Relaxed point defects in NiSi (Pnma)

Each is one defect in a periodic cell, named by the atoms that it adds and removes. Nearby atoms may have rearranged, and its site needn't be the most stable one. Unless it was free, the lattice is the bulk crystal's, which may come from another functional.

Hf in place of one Ni atom (HfNi31Si32), relaxed in r2SCAN:
64
Lattice="5.1044 -6.7077 5.5583 -5.1044 -6.7077 5.5583 -5.1044 -6.7077 -5.5583" pbc="T T T"
Si -4.206 -9.194 -2.296
Si -4.196 -5.869 -2.22
Ni -7.681 -10.884 -1.765
Ni -2.641 -10.854 -1.78
Ni -2.595 -7.547 -1.691
Ni -2.595 -4.191 -1.691
Ni -5.169 -10.903 -1.066
Ni -5.139 -7.547 -0.959
Si -1.849 -12.577 -0.635
Si -6.759 -12.577 -0.494
Si -6.709 -9.181 -0.488
Si -1.648 -9.242 -0.452
Si -1.648 -2.496 -0.452
Si -1.643 -5.869 -0.446
Si -3.484 -10.882 0.44
Si -3.445 -7.543 0.517
Hf 0.188 -12.577 0.802
Ni -5.08 -12.577 1.049
Ni -5.05 -9.242 1.034
Ni 0.039 -9.354 1.072
Ni 0.03 -5.869 1.063
Ni 0.039 -2.385 1.072
Ni -7.586 -12.577 1.695
Ni -2.556 -12.577 1.68
Ni -2.508 -9.245 1.738
Ni -2.498 -5.869 1.764
Si -6.039 -14.264 2.316
Si -6.039 -10.89 2.316
Si -0.892 -7.599 2.276
Si -0.892 -4.14 2.276
Si -0.94 -14.228 2.436
Si -0.94 -10.926 2.436
Si -4.196 -15.869 3.202
Si -4.222 -12.577 3.246
Si -4.196 -9.285 3.202
Si 0.878 -5.869 3.243
Si 0.898 -9.252 3.262
Si -4.21 -5.869 3.283
Ni -2.577 -7.563 3.794
Ni 2.463 -7.592 3.778
Ni -2.622 -14.221 3.871
Ni -2.622 -10.933 3.871
Ni -5.134 -17.504 4.432
Ni -5.134 -7.65 4.432
Ni -5.158 -14.26 4.524
Ni -5.158 -10.894 4.524
Ni -0.064 -7.544 4.493
Ni -0.034 -10.899 4.599
Si -1.643 -12.577 5.145
Si -1.605 -9.265 5.071
Si -3.281 -17.386 5.954
Si -3.281 -7.768 5.954
Si 1.621 -7.564 5.999
Si -3.513 -14.249 6.063
Si -3.513 -10.905 6.063
Si 1.659 -10.903 6.076
Ni 0.047 -12.577 6.645
Ni 0.054 -9.204 6.592
Ni -2.485 -15.846 7.325
Ni -2.525 -12.577 7.32
Ni -2.485 -9.308 7.325
Ni 2.597 -9.201 7.296
Si -0.885 -14.264 7.867
Si -0.885 -10.89 7.867

Hf in place of one Si atom (HfNi32Si31), relaxed in r2SCAN:
64
Lattice="5.1044 -6.7077 5.5583 -5.1044 -6.7077 5.5583 -5.1044 -6.7077 -5.5583" pbc="T T T"
Si -4.182 -9.237 -2.356
Hf -4.263 -5.869 -2.004
Ni -2.506 -7.678 -1.752
Ni -2.506 -4.06 -1.752
Ni -7.714 -10.974 -1.736
Ni -2.58 -10.903 -1.744
Ni -5.134 -10.873 -1.055
Ni -5.273 -7.838 -0.987
Si -1.663 -5.869 -0.563
Si -6.703 -12.577 -0.453
Si -1.646 -12.577 -0.469
Si -1.593 -9.265 -0.453
Si -1.593 -2.474 -0.453
Si -6.848 -9.337 -0.427
Si -3.486 -7.574 0.399
Si -3.439 -10.894 0.467
Ni -5.021 -12.577 1.04
Ni 0.062 -9.162 1.03
Ni 0.008 -5.869 1.027
Ni 0.062 -2.577 1.03
Ni 0.021 -12.577 1.078
Ni -5.072 -9.277 1.081
Ni -7.566 -12.577 1.749
Ni -2.478 -12.577 1.734
Ni -2.519 -9.186 1.723
Ni -2.531 -5.869 1.671
Si -0.938 -14.34 2.28
Si -5.966 -14.224 2.326
Si -5.966 -10.93 2.326
Si -0.938 -10.814 2.28
Si -0.925 -7.513 2.309
Si -0.925 -4.225 2.309
Si 0.922 -9.209 3.202
Si -4.215 -5.869 3.179
Si 0.909 -5.869 3.244
Si -4.192 -15.949 3.261
Si -4.146 -12.577 3.26
Si -4.192 -9.205 3.261
Ni -2.604 -14.289 3.836
Ni -2.604 -10.865 3.836
Ni -2.609 -7.472 3.823
Ni 2.525 -7.543 3.815
Ni -5.139 -17.645 4.504
Ni -5.114 -14.246 4.51
Ni -5.114 -10.908 4.51
Ni -0.029 -7.574 4.503
Ni -5.139 -7.509 4.504
Ni -0.169 -10.608 4.572
Si -1.668 -12.577 5.086
Si -1.744 -9.109 5.132
Si -3.445 -14.235 6.026
Si -3.445 -10.919 6.026
Si 1.619 -10.873 5.957
Si 1.665 -7.553 6.026
Si -3.501 -17.645 6.077
Si -3.501 -7.509 6.077
Ni 0.066 -12.577 6.516
Ni 0.033 -9.169 6.639
Ni -2.496 -15.931 7.287
Ni -2.499 -12.577 7.288
Ni 2.586 -9.261 7.281
Ni -2.496 -9.223 7.287
Si -0.891 -14.251 7.845
Si -0.891 -10.903 7.845

Ir in place of one Ni atom (IrNi31Si32), relaxed in r2SCAN:
64
Lattice="5.1044 -6.7077 5.5583 -5.1044 -6.7077 5.5583 -5.1044 -6.7077 -5.5583" pbc="T T T"
Si -4.193 -9.218 -2.312
Si -4.174 -5.869 -2.243
Ni -7.692 -10.9 -1.743
Ni -2.602 -10.884 -1.743
Ni -2.593 -7.55 -1.718
Ni -2.593 -4.189 -1.718
Ni -5.144 -10.899 -1.057
Ni -5.146 -7.558 -1.021
Si -6.73 -12.577 -0.481
Si -1.693 -12.577 -0.52
Si -6.743 -9.229 -0.464
Si -1.64 -9.224 -0.465
Si -1.64 -5.869 -0.466
Si -1.64 -2.515 -0.465
Si -3.474 -10.893 0.463
Si -3.461 -7.551 0.481
Ni -5.063 -12.577 1.044
Ni -5.064 -9.228 1.046
Ni 0.046 -9.199 1.044
Ni 0.042 -5.869 1.045
Ni 0.046 -2.54 1.044
Ir 0.024 -12.577 1.064
Ni -7.581 -12.577 1.74
Ni -2.553 -12.577 1.73
Ni -2.513 -9.227 1.732
Ni -2.512 -5.869 1.73
Si -6.016 -14.254 2.317
Si -6.016 -10.9 2.317
Si -0.909 -7.541 2.306
Si -0.909 -4.197 2.306
Si -0.919 -14.311 2.357
Si -0.919 -10.843 2.357
Si -4.196 -15.917 3.238
Si -4.196 -9.237 3.238
Si 0.911 -9.228 3.246
Si -4.196 -5.869 3.242
Si 0.911 -5.869 3.242
Si -4.194 -12.577 3.252
Ni -2.597 -14.26 3.841
Ni -2.597 -10.894 3.841
Ni 2.503 -7.562 3.815
Ni -2.588 -7.547 3.815
Ni -5.143 -17.579 4.475
Ni -5.144 -14.249 4.511
Ni -5.144 -10.905 4.511
Ni -0.042 -10.888 4.538
Ni -5.143 -7.575 4.475
Ni -0.04 -7.547 4.501
Si -1.637 -12.577 5.085
Si -1.638 -9.217 5.094
Si -3.434 -17.594 5.997
Si -3.46 -14.252 6.03
Si -3.46 -10.902 6.03
Si 1.643 -10.895 6.039
Si -3.434 -7.56 5.997
Si 1.63 -7.553 6.022
Ni 0.04 -12.577 6.605
Ni 0.041 -9.219 6.604
Ni -2.511 -15.938 7.289
Ni -2.511 -12.577 7.287
Ni -2.511 -9.216 7.289
Ni 2.592 -9.219 7.291
Si -0.913 -14.257 7.861
Si -0.913 -10.897 7.861

Ir in place of one Si atom (IrNi32Si31), relaxed in r2SCAN:
64
Lattice="5.1044 -6.7077 5.5583 -5.1044 -6.7077 5.5583 -5.1044 -6.7077 -5.5583" pbc="T T T"
Si -4.166 -9.27 -2.34
Ir -4.442 -5.869 -1.925
Ni -7.709 -10.972 -1.752
Ni -2.566 -10.922 -1.758
Ni -2.556 -7.655 -1.72
Ni -2.556 -4.084 -1.72
Ni -5.132 -10.903 -1.064
Ni -5.246 -7.935 -0.922
Si -1.728 -5.869 -0.558
Si -1.629 -12.577 -0.472
Si -1.608 -9.257 -0.456
Si -1.608 -2.482 -0.456
Si -6.736 -12.577 -0.422
Si -6.847 -9.353 -0.429
Si -3.468 -7.601 0.426
Si -3.433 -10.917 0.461
Ni 0.023 -12.577 1.011
Ni 0.022 -5.869 1.006
Ni -5.048 -12.577 1.059
Ni -5.069 -9.33 1.093
Ni 0.049 -9.241 1.063
Ni 0.049 -2.497 1.063
Ni -2.485 -12.577 1.733
Ni -2.485 -9.245 1.736
Ni -2.523 -5.869 1.673
Ni -7.651 -12.577 1.784
Si -0.925 -7.531 2.279
Si -0.925 -4.207 2.279
Si -6.018 -14.211 2.352
Si -0.807 -14.18 2.421
Si -0.807 -10.974 2.421
Si -6.018 -10.943 2.352
Si -4.191 -15.927 3.24
Si -4.191 -9.227 3.24
Si 0.938 -9.176 3.218
Si -4.218 -5.869 3.167
Si 0.925 -5.869 3.196
Si -4.144 -12.577 3.274
Ni -2.605 -14.311 3.83
Ni -2.605 -10.843 3.83
Ni -2.604 -7.474 3.807
Ni 2.539 -7.524 3.801
Ni -5.14 -17.622 4.462
Ni -5.136 -14.245 4.523
Ni -5.136 -10.909 4.523
Ni -5.14 -7.532 4.462
Ni -0.028 -7.543 4.495
Ni -0.141 -10.511 4.637
Si -1.54 -12.577 4.898
Si -1.743 -9.093 5.129
Si -3.501 -17.654 6.044
Si -3.439 -14.242 6.004
Si -3.439 -10.912 6.004
Si 1.636 -10.845 5.984
Si -3.501 -7.5 6.044
Si 1.671 -7.529 6.02
Ni 0.081 -12.577 6.49
Ni 0.036 -9.116 6.651
Ni -2.478 -12.577 7.24
Ni -2.516 -15.945 7.275
Ni -2.516 -9.209 7.275
Ni 2.62 -9.202 7.294
Si -0.893 -14.267 7.797
Si -0.893 -10.887 7.797

Cu in place of one Ni atom (CuNi31Si32), relaxed in r2SCAN:
64
Lattice="5.1044 -6.7077 5.5583 -5.1044 -6.7077 5.5583 -5.1044 -6.7077 -5.5583" pbc="T T T"
Si -4.193 -9.221 -2.309
Si -4.168 -5.869 -2.269
Ni -7.695 -10.898 -1.738
Ni -2.596 -10.887 -1.739
Ni -2.587 -7.553 -1.732
Ni -2.587 -4.185 -1.732
Ni -5.145 -10.902 -1.048
Ni -5.146 -7.546 -1.04
Si -6.749 -12.577 -0.469
Si -1.687 -12.577 -0.509
Si -6.739 -9.215 -0.472
Si -1.639 -9.227 -0.463
Si -1.639 -5.869 -0.47
Si -1.639 -2.512 -0.463
Si -3.461 -10.899 0.467
Si -3.459 -7.542 0.467
Ni -5.066 -12.577 1.047
Cu 0.053 -12.577 1.014
Ni -5.062 -9.223 1.047
Ni 0.039 -5.869 1.05
Ni 0.04 -9.242 1.051
Ni 0.04 -2.497 1.051
Ni -7.63 -12.577 1.72
Ni -2.503 -12.577 1.726
Ni -2.517 -9.218 1.733
Ni -2.505 -5.869 1.73
Si -6.017 -14.254 2.307
Si -0.933 -14.279 2.348
Si -6.017 -10.9 2.307
Si -0.933 -10.875 2.348
Si -0.906 -7.551 2.308
Si -0.906 -4.188 2.308
Si -4.2 -15.933 3.245
Si -4.202 -12.577 3.242
Si -4.2 -9.221 3.245
Si 0.911 -9.225 3.249
Si -4.188 -5.869 3.238
Si 0.909 -5.869 3.248
Ni -2.609 -14.249 3.836
Ni -2.609 -10.905 3.836
Ni 2.509 -7.559 3.819
Ni -2.59 -7.548 3.82
Ni -5.142 -17.616 4.511
Ni -5.148 -14.257 4.511
Ni -5.148 -10.897 4.511
Ni -0.042 -10.9 4.518
Ni -5.142 -7.538 4.511
Ni -0.041 -7.545 4.51
Si -1.649 -12.577 5.101
Si -1.635 -9.232 5.086
Si -3.422 -17.568 6.004
Si -3.473 -14.253 6.033
Si -3.473 -10.901 6.033
Si 1.645 -10.904 6.025
Si -3.422 -7.586 6.004
Si 1.643 -7.547 6.026
Ni 0.041 -12.577 6.605
Ni 0.043 -9.223 6.606
Ni -2.507 -15.919 7.294
Ni -2.515 -12.577 7.294
Ni -2.507 -9.235 7.294
Ni 2.588 -9.229 7.291
Si -0.906 -14.252 7.869
Si -0.906 -10.902 7.869

Cu in place of one Si atom (CuNi32Si31), relaxed in r2SCAN:
64
Lattice="5.1044 -6.7077 5.5583 -5.1044 -6.7077 5.5583 -5.1044 -6.7077 -5.5583" pbc="T T T"
Si -4.197 -9.2 -2.309
Cu -4.24 -5.869 -2.252
Ni -7.7 -10.911 -1.739
Ni -2.593 -10.896 -1.746
Ni -2.568 -7.619 -1.71
Ni -2.568 -4.119 -1.71
Ni -5.143 -10.896 -1.061
Ni -5.217 -7.667 -0.966
Si -6.735 -12.577 -0.469
Si -1.644 -12.577 -0.499
Si -1.624 -9.24 -0.457
Si -1.695 -5.869 -0.534
Si -1.624 -2.499 -0.457
Si -6.775 -9.261 -0.449
Si -3.472 -7.568 0.446
Si -3.454 -10.905 0.459
Ni -5.042 -12.577 1.044
Ni 0.007 -12.577 0.98
Ni 0.012 -5.869 1.03
Ni -5.066 -9.267 1.07
Ni 0.042 -9.231 1.056
Ni 0.042 -2.508 1.056
Ni -7.574 -12.577 1.685
Ni -2.497 -12.577 1.721
Ni -2.495 -9.248 1.733
Ni -2.523 -5.869 1.704
Si -6.024 -14.23 2.328
Si -6.024 -10.924 2.328
Si -0.921 -7.546 2.296
Si -0.921 -4.193 2.296
Si -0.836 -14.198 2.37
Si -0.836 -10.957 2.37
Si -4.186 -15.915 3.243
Si -4.186 -9.239 3.243
Si 0.907 -9.246 3.249
Si -4.193 -5.869 3.235
Si 0.906 -5.869 3.227
Si -4.17 -12.577 3.251
Ni -2.591 -14.257 3.834
Ni -2.591 -10.897 3.834
Ni 2.511 -7.55 3.812
Ni -2.595 -7.536 3.819
Ni -5.14 -17.6 4.487
Ni -5.133 -14.244 4.515
Ni -5.133 -10.91 4.515
Ni -5.14 -7.555 4.487
Ni -0.038 -7.55 4.498
Ni -0.113 -10.779 4.592
Si -1.594 -12.577 5.063
Si -1.671 -9.186 5.109
Si -3.487 -17.637 6.044
Si -3.462 -14.246 6.028
Si -3.462 -10.908 6.028
Si 1.632 -10.878 6.005
Si -3.487 -7.517 6.044
Si 1.65 -7.542 6.017
Ni 0.046 -12.577 6.604
Ni 0.038 -9.179 6.628
Ni -2.521 -15.941 7.283
Ni -2.507 -12.577 7.283
Ni -2.521 -9.213 7.283
Ni 2.61 -9.198 7.291
Si -0.907 -14.268 7.85
Si -0.907 -10.886 7.85

Ga in place of one Ni atom (GaNi31Si32), relaxed in r2SCAN:
64
Lattice="5.1044 -6.7077 5.5583 -5.1044 -6.7077 5.5583 -5.1044 -6.7077 -5.5583" pbc="T T T"
Si -4.194 -9.224 -2.307
Si -4.124 -5.869 -2.169
Ni -7.694 -10.899 -1.75
Ni -2.599 -10.863 -1.747
Ni -2.583 -7.567 -1.734
Ni -2.583 -4.171 -1.734
Ni -5.145 -10.906 -1.047
Ni -5.147 -7.551 -1.021
Si -1.776 -12.577 -0.573
Si -6.749 -12.577 -0.476
Si -6.724 -9.203 -0.484
Si -1.633 -9.228 -0.455
Si -1.638 -5.869 -0.476
Si -1.633 -2.51 -0.455
Si -3.464 -10.894 0.474
Si -3.453 -7.539 0.469
Ni -5.071 -12.577 1.042
Ga 0.06 -12.577 0.995
Ni 0.047 -9.232 1.05
Ni 0.037 -5.869 1.049
Ni 0.047 -2.507 1.05
Ni -5.062 -9.226 1.05
Ni -7.676 -12.577 1.697
Ni -2.485 -12.577 1.713
Ni -2.525 -9.209 1.734
Ni -2.496 -5.869 1.725
Si -6.022 -14.247 2.299
Si -6.022 -10.907 2.299
Si -0.9 -7.549 2.308
Si -0.9 -4.189 2.308
Si -0.953 -14.354 2.404
Si -0.953 -10.8 2.404
Si -4.21 -15.931 3.243
Si -4.212 -12.577 3.226
Si -4.21 -9.223 3.243
Si -4.183 -5.869 3.217
Si 0.905 -5.869 3.248
Si 0.911 -9.223 3.251
Ni -2.627 -14.236 3.846
Ni -2.627 -10.918 3.846
Ni 2.506 -7.583 3.812
Ni -2.59 -7.547 3.809
Ni -5.135 -17.627 4.514
Ni -5.151 -14.255 4.505
Ni -5.151 -10.899 4.505
Ni -0.043 -10.896 4.537
Ni -5.135 -7.527 4.514
Ni -0.041 -7.54 4.512
Si -1.659 -12.577 5.115
Si -1.619 -9.244 5.075
Si -3.364 -17.498 5.966
Si -3.481 -14.245 6.039
Si -3.481 -10.909 6.039
Si 1.651 -10.907 6.027
Si -3.364 -7.656 5.966
Si 1.64 -7.553 6.032
Ni 0.042 -12.577 6.601
Ni 0.043 -9.22 6.609
Ni -2.501 -15.902 7.298
Ni -2.518 -12.577 7.302
Ni -2.501 -9.252 7.298
Ni 2.579 -9.238 7.292
Si -0.9 -14.25 7.867
Si -0.9 -10.904 7.867

Ga in place of one Si atom (GaNi32Si31), relaxed in r2SCAN:
64
Lattice="5.1044 -6.7077 5.5583 -5.1044 -6.7077 5.5583 -5.1044 -6.7077 -5.5583" pbc="T T T"
Si -4.195 -9.216 -2.315
Ga -4.176 -5.869 -2.252
Ni -7.7 -10.911 -1.737
Ni -2.593 -10.899 -1.737
Ni -2.559 -7.599 -1.715
Ni -2.559 -4.14 -1.715
Ni -5.142 -10.897 -1.054
Ni -5.19 -7.626 -1.008
Si -6.733 -12.577 -0.476
Si -1.647 -12.577 -0.482
Si -6.767 -9.249 -0.456
Si -1.629 -9.24 -0.457
Si -1.649 -5.869 -0.49
Si -1.629 -2.499 -0.457
Si -3.46 -10.898 0.465
Si -3.472 -7.556 0.455
Ni -5.048 -12.577 1.047
Ni 0.015 -12.577 1.016
Ni 0.045 -9.223 1.049
Ni 0.033 -5.869 1.043
Ni 0.045 -2.515 1.049
Ni -5.067 -9.241 1.057
Ni -7.573 -12.577 1.694
Ni -2.508 -12.577 1.728
Ni -2.511 -9.223 1.733
Ni -2.518 -5.869 1.716
Si -0.913 -14.257 2.318
Si -6.011 -14.246 2.317
Si -6.011 -10.908 2.317
Si -0.913 -10.897 2.318
Si -0.914 -7.544 2.305
Si -0.914 -4.195 2.305
Si -4.194 -15.931 3.246
Si -4.194 -9.223 3.246
Si 0.91 -9.231 3.243
Si -4.196 -5.869 3.236
Si 0.91 -5.869 3.241
Si -4.182 -12.577 3.252
Ni -2.598 -14.261 3.833
Ni -2.598 -10.893 3.833
Ni -2.595 -7.536 3.821
Ni 2.511 -7.548 3.821
Ni -5.144 -17.61 4.5
Ni -5.135 -14.253 4.514
Ni -5.135 -10.901 4.514
Ni -0.085 -10.82 4.55
Ni -5.144 -7.544 4.5
Ni -0.038 -7.549 4.504
Si -1.628 -12.577 5.078
Si -1.662 -9.197 5.102
Si -3.475 -17.626 6.032
Si -3.461 -14.252 6.031
Si -3.461 -10.902 6.031
Si 1.633 -10.89 6.014
Si -3.475 -7.528 6.032
Si 1.645 -7.548 6.024
Ni 0.04 -12.577 6.598
Ni 0.037 -9.205 6.615
Ni -2.514 -15.938 7.288
Ni -2.509 -12.577 7.287
Ni -2.514 -9.216 7.288
Ni 2.594 -9.223 7.291
Si -0.91 -14.258 7.86
Si -0.91 -10.896 7.86

Bi in place of one Ni atom (BiNi31Si32), relaxed in r2SCAN:
64
Lattice="5.1044 -6.7077 5.5583 -5.1044 -6.7077 5.5583 -5.1044 -6.7077 -5.5583" pbc="T T T"
Si -4.191 -9.224 -2.311
Si -3.913 -5.869 -1.899
Ni -7.693 -10.909 -1.777
Ni -2.606 -10.822 -1.77
Ni -2.55 -7.63 -1.728
Ni -2.55 -4.108 -1.728
Ni -5.151 -10.915 -1.059
Ni -5.141 -7.547 -1.01
Si -1.925 -12.577 -0.679
Si -6.755 -12.577 -0.477
Si -6.702 -9.184 -0.505
Si -1.622 -5.869 -0.488
Si -1.621 -9.248 -0.432
Si -1.621 -2.49 -0.432
Si -3.487 -10.879 0.472
Si -3.444 -7.535 0.467
Ni -5.085 -12.577 1.041
Ni -5.062 -9.218 1.038
Ni 0.069 -9.213 1.043
Ni 0.04 -5.869 1.041
Ni 0.069 -2.525 1.043
Bi 0.005 -12.577 1.092
Ni -7.61 -12.577 1.723
Ni -2.599 -12.577 1.72
Ni -2.549 -9.189 1.727
Ni -2.491 -5.869 1.716
Si -6.011 -14.262 2.292
Si -6.011 -10.892 2.292
Si -0.893 -7.541 2.299
Si -0.893 -4.197 2.299
Si -1.01 -14.532 2.501
Si -1.01 -10.622 2.501
Si -4.221 -15.92 3.226
Si -4.261 -12.577 3.241
Si -4.221 -9.234 3.226
Si 0.914 -9.223 3.247
Si -4.191 -5.869 3.193
Si 0.898 -5.869 3.234
Ni 2.498 -7.625 3.789
Ni -2.589 -7.537 3.782
Ni -2.67 -14.22 3.863
Ni -2.67 -10.934 3.863
Ni -5.127 -17.587 4.469
Ni -5.157 -14.266 4.511
Ni -5.157 -10.889 4.511
Ni -0.037 -10.9 4.548
Ni -5.127 -7.567 4.469
Ni -0.046 -7.532 4.499
Si -1.671 -12.577 5.113
Si -1.597 -9.262 5.053
Si -3.288 -17.42 5.908
Si -3.288 -7.734 5.908
Si -3.481 -14.237 6.045
Si -3.481 -10.917 6.045
Si 1.661 -10.911 6.025
Si 1.617 -7.567 6.03
Ni 0.047 -12.577 6.577
Ni 0.043 -9.229 6.596
Ni -2.487 -15.886 7.297
Ni -2.516 -12.577 7.307
Ni -2.487 -9.268 7.297
Ni 2.556 -9.257 7.285
Si -0.896 -14.243 7.849
Si -0.896 -10.911 7.849

Bi in place of one Si atom (BiNi32Si31), relaxed in r2SCAN:
64
Lattice="5.1044 -6.7077 5.5583 -5.1044 -6.7077 5.5583 -5.1044 -6.7077 -5.5583" pbc="T T T"
Si -4.198 -9.226 -2.318
Bi -4.14 -5.869 -2.243
Ni -7.699 -10.913 -1.766
Ni -2.596 -10.887 -1.737
Ni -2.484 -7.687 -1.681
Ni -2.484 -4.051 -1.681
Ni -5.139 -10.89 -1.057
Ni -5.239 -7.693 -0.96
Si -6.694 -12.577 -0.544
Si -1.686 -12.577 -0.506
Si -6.792 -9.272 -0.451
Si -1.603 -5.869 -0.461
Si -1.609 -9.279 -0.419
Si -1.609 -2.459 -0.419
Si -3.465 -10.885 0.471
Si -3.476 -7.561 0.475
Ni -5.028 -12.577 1.04
Ni -0.028 -12.577 0.957
Ni -5.073 -9.243 1.059
Ni 0.066 -9.243 1.054
Ni 0.053 -5.869 1.059
Ni 0.066 -2.496 1.054
Ni -7.486 -12.577 1.585
Ni -2.524 -12.577 1.726
Ni -2.526 -9.196 1.744
Ni -2.516 -5.869 1.714
Si -5.973 -14.255 2.315
Si -1.01 -14.306 2.267
Si -5.973 -10.899 2.315
Si -1.01 -10.848 2.267
Si -0.898 -7.546 2.298
Si -0.898 -4.193 2.298
Si 0.906 -9.221 3.241
Si -4.202 -5.869 3.221
Si -4.203 -15.941 3.252
Si -4.189 -12.577 3.256
Si -4.203 -9.213 3.252
Si 0.912 -5.869 3.257
Ni -2.614 -14.258 3.848
Ni -2.614 -10.896 3.848
Ni 2.508 -7.559 3.821
Ni -2.595 -7.534 3.792
Ni -5.15 -17.623 4.493
Ni -5.118 -14.255 4.523
Ni -5.118 -10.899 4.523
Ni -0.034 -7.557 4.502
Ni -5.15 -7.531 4.493
Ni -0.135 -10.754 4.599
Si -1.68 -12.577 5.125
Si -1.688 -9.174 5.108
Si -3.459 -17.632 5.978
Si 1.629 -10.885 6.034
Si 1.639 -7.561 6.029
Si -3.459 -7.522 5.978
Si -3.46 -14.263 6.056
Si -3.46 -10.891 6.056
Ni 0.026 -12.577 6.601
Ni 0.031 -9.204 6.618
Ni -2.509 -15.959 7.289
Ni -2.514 -12.577 7.309
Ni -2.509 -9.195 7.289
Ni 2.578 -9.25 7.302
Si -0.918 -14.262 7.859
Si -0.918 -10.892 7.859

As in place of one Ni atom (AsNi31Si32), relaxed in r2SCAN:
64
Lattice="5.1044 -6.7077 5.5583 -5.1044 -6.7077 5.5583 -5.1044 -6.7077 -5.5583" pbc="T T T"
Si -4.18 -9.265 -2.293
Si -4.07 -5.869 -1.94
Ni -7.728 -10.914 -1.759
Ni -2.565 -10.884 -1.759
Ni -2.589 -7.585 -1.721
Ni -2.589 -4.154 -1.721
Ni -5.151 -10.944 -1.049
Ni -5.148 -7.613 -0.98
Si -1.585 -12.577 -0.598
Si -6.795 -12.577 -0.451
Si -6.744 -9.243 -0.481
Si -1.618 -9.233 -0.463
Si -1.649 -5.869 -0.464
Si -1.618 -2.506 -0.463
Si -3.438 -10.938 0.434
Si -3.452 -7.569 0.496
Ni -5.082 -12.577 1.029
Ni -5.056 -9.291 1.015
Ni 0.038 -5.869 1.043
Ni 0.049 -9.177 1.056
Ni 0.049 -2.562 1.056
As 0 -12.577 1.313
Ni -7.713 -12.577 1.717
Ni -2.514 -12.577 1.713
Ni -2.509 -9.254 1.713
Ni -2.527 -5.869 1.733
Si -6.042 -14.227 2.296
Si -6.042 -10.927 2.296
Si -0.917 -7.524 2.321
Si -0.917 -4.215 2.321
Si -0.912 -14.437 2.453
Si -0.912 -10.717 2.453
Si -4.207 -15.865 3.185
Si -4.215 -12.577 3.211
Si -4.207 -9.289 3.185
Si -4.242 -5.869 3.235
Si 0.928 -5.869 3.231
Si 0.924 -9.181 3.265
Ni -2.613 -14.235 3.847
Ni -2.613 -10.919 3.847
Ni 2.539 -7.562 3.799
Ni -2.624 -7.532 3.8
Ni -5.142 -17.514 4.398
Ni -5.142 -7.64 4.398
Ni -5.151 -14.231 4.502
Ni -5.151 -10.923 4.502
Ni -0.046 -7.502 4.509
Ni -0.044 -10.834 4.578
Si -1.637 -12.577 5.096
Si -1.64 -9.203 5.077
Si -3.445 -17.493 5.942
Si -3.445 -7.662 5.942
Si -3.469 -14.237 6.032
Si -3.469 -10.917 6.032
Si 1.666 -7.508 5.993
Si 1.653 -10.877 6.054
Ni 0.049 -12.577 6.589
Ni 0.048 -9.156 6.574
Ni -2.516 -15.92 7.285
Ni -2.493 -12.577 7.287
Ni -2.516 -9.234 7.285
Ni 2.596 -9.193 7.271
Si -0.895 -14.291 7.799
Si -0.895 -10.863 7.799

As in place of one Si atom (AsNi32Si31), relaxed in r2SCAN:
64
Lattice="5.1044 -6.7077 5.5583 -5.1044 -6.7077 5.5583 -5.1044 -6.7077 -5.5583" pbc="T T T"
Si -4.197 -9.23 -2.312
As -4.171 -5.869 -2.318
Ni -7.694 -10.896 -1.739
Ni -2.594 -10.899 -1.728
Ni -2.572 -7.577 -1.718
Ni -2.572 -4.161 -1.718
Ni -5.145 -10.901 -1.048
Ni -5.159 -7.561 -1.034
Si -6.735 -12.577 -0.487
Si -1.651 -12.577 -0.471
Si -6.743 -9.22 -0.47
Si -1.639 -9.232 -0.459
Si -1.626 -5.869 -0.456
Si -1.639 -2.507 -0.459
Si -3.466 -10.895 0.471
Si -3.466 -7.541 0.478
Ni -5.058 -12.577 1.046
Ni 0.024 -12.577 1.027
Ni -5.065 -9.219 1.049
Ni 0.046 -9.233 1.048
Ni 0.046 -2.506 1.048
Ni 0.048 -5.869 1.053
Ni -7.59 -12.577 1.692
Ni -2.513 -12.577 1.733
Ni -2.518 -9.209 1.734
Ni -2.508 -5.869 1.738
Si -6.002 -14.26 2.31
Si -0.952 -14.274 2.288
Si -6.002 -10.894 2.31
Si -0.952 -10.88 2.288
Si -0.903 -7.548 2.309
Si -0.903 -4.191 2.309
Si -4.195 -15.932 3.249
Si -4.201 -12.577 3.244
Si -4.195 -9.222 3.249
Si 0.907 -9.217 3.246
Si -4.195 -5.869 3.247
Si 0.91 -5.869 3.252
Ni -2.595 -14.247 3.831
Ni -2.595 -10.907 3.831
Ni -2.59 -7.551 3.819
Ni 2.51 -7.547 3.83
Ni -5.147 -17.607 4.509
Ni -5.14 -14.253 4.513
Ni -5.14 -10.901 4.513
Ni -0.054 -10.885 4.524
Ni -5.147 -7.547 4.509
Ni -0.04 -7.545 4.511
Si -1.663 -12.577 5.117
Si -1.639 -9.226 5.088
Si -3.452 -17.604 5.999
Si -3.464 -14.26 6.034
Si -3.464 -10.894 6.034
Si 1.639 -10.905 6.036
Si 1.639 -7.552 6.03
Si -3.452 -7.55 5.999
Ni 0.032 -12.577 6.614
Ni 0.04 -9.227 6.607
Ni -2.51 -15.938 7.288
Ni -2.517 -12.577 7.299
Ni -2.51 -9.216 7.288
Ni 2.587 -9.237 7.292
Si -0.915 -14.255 7.874
Si -0.915 -10.899 7.874
